Relaxed structures from a DFT study of In on Sn's site next to Sb on Sn's site in SnO2 (P42/mnm)

They can include metastable forms, forms that only their symmetry keeps from distorting, and reference structures, such as a clean host or a free molecule. Many lattices were held, and may come from another functional. Learned potentials proposed many of the starting structures, and made any amorphous part.

A supercell with the defect (1 In, 80 O, 1 Sb and 38 Sn atoms), relaxed in r2SCAN:
120
Lattice="9.5191 -4.7596 -6.4013 -4.7596 -9.5191 6.4013 -9.5191 4.7596 -6.4013" pbc="T T T"
O 0.927 -0.927 -11.064
O 1.474 -3.325 -9.591
O -1.421 -1.42 -9.59
Sb 0 0 -9.6
O -3.329 1.469 -9.591
O 0.909 -0.907 -8.051
O -3.829 -5.668 -8.008
O -0.917 -3.817 -8.008
O 3.849 -3.841 -7.993
Sn -2.384 -2.381 -7.994
Sn 2.401 -2.395 -8.006
O -3.832 -0.921 -8.007
O -5.694 0.929 -7.993
O -3.269 -8.026 -6.394
O -1.439 -6.192 -6.406
O 3.309 -6.216 -6.4
Sn -4.758 -4.768 -6.399
Sn 0.004 -4.751 -6.403
Sn 4.778 -4.772 -6.398
O -3.302 -3.306 -6.396
O 1.447 -3.285 -6.412
O 6.238 -3.319 -6.388
O -6.215 -1.455 -6.402
O -1.45 -1.45 -6.408
Sn -4.762 -0.001 -6.403
Sn 0 0 -6.391
O -3.291 1.443 -6.412
O -8.078 1.476 -6.388
O -0.925 -8.594 -4.783
O 3.836 -8.593 -4.802
Sn -7.143 -7.137 -4.788
Sn -2.375 -7.133 -4.816
Sn 2.38 -7.14 -4.802
Sn 7.135 -7.146 -4.816
O -3.835 -5.685 -4.788
O 0.924 -5.686 -4.802
O 5.685 -5.686 -4.783
O -5.685 -3.836 -4.804
O -0.923 -3.835 -4.799
O 3.837 -3.835 -4.814
Sn -7.139 -2.38 -4.801
Sn -2.38 -2.382 -4.795
Sn 2.383 -2.379 -4.802
O -8.594 -0.924 -4.804
O -3.834 -0.926 -4.807
O 0.927 -0.926 -4.813
O -5.684 0.922 -4.805
Sn -7.135 2.377 -4.788
O -5.686 -8.593 -4.663
O -1.43 -10.989 -3.19
Sn 0.017 -9.528 -3.198
Sn 4.758 -9.514 -3.202
O -3.338 -8.1 -3.189
O 1.459 -8.065 -3.199
O 6.229 -8.047 -3.202
O -6.233 -6.194 -3.19
O -1.469 -6.232 -3.202
O 3.301 -6.214 -3.199
Sn -9.522 -4.757 -3.202
Sn -4.763 -4.754 -3.198
Sn 0.002 -4.765 -3.202
Sn 4.743 -4.751 -3.198
O -8.065 -3.303 -3.201
O -3.309 -3.308 -3.197
O 1.474 -3.331 -3.212
O -10.97 -1.452 -3.197
O -6.213 -1.457 -3.201
O -1.461 -1.463 -3.209
Sn -9.515 -0.005 -3.198
Sn -4.756 -0.003 -3.203
Sn 0 0 -3.197
O -3.328 1.471 -3.212
O 0.946 -0.948 -1.672
Sn 2.391 -11.91 -1.606
O 0.935 -10.449 -1.591
O -5.668 -8.613 -1.649
O -0.928 -8.598 -1.605
O 3.84 -8.591 -1.596
Sn -7.16 -7.124 -1.605
Sn -2.376 -7.138 -1.593
Sn 2.38 -7.14 -1.598
O -8.609 -5.678 -1.591
O -3.843 -5.703 -1.606
O 0.92 -5.688 -1.596
O -0.93 -3.852 -1.607
O -10.441 -3.829 -1.606
O -5.692 -3.841 -1.598
Sn -11.902 -2.377 -1.597
Sn -7.139 -2.38 -1.599
Sn -2.377 -2.383 -1.597
Sn 2.368 -2.369 -1.606
O -8.587 -0.919 -1.597
O -3.837 -0.931 -1.606
O -1.469 -10.962 -0.011
O 3.319 -10.995 0.013
Sn 0.002 -9.518 -0.001
O -3.309 -8.069 -0.006
O 1.455 -8.064 0
O -10.997 -6.2 0.014
O -6.206 -6.234 -0.011
O -1.458 -6.213 0.005
Sn -4.763 -4.768 -0.002
Sn -0.002 -4.751 0.003
Sn -9.537 -4.748 0.003
O -8.068 -3.303 0.002
O -3.321 -3.327 -0.005
O -1.49 -1.494 0.007
In 0 0 -0.011
O 0.924 -10.442 1.597
O -5.686 -8.593 1.588
O -0.925 -8.594 1.595
Sn -7.142 -7.14 1.6
Sn -2.379 -7.137 1.606
O -8.596 -5.684 1.588
O -3.837 -5.685 1.603
O -0.924 -3.834 1.613
O -1.431 -10.991 3.189
O -3.298 -8.056 3.193
O -6.233 -6.189 3.189
O -5.705 -8.571 4.729
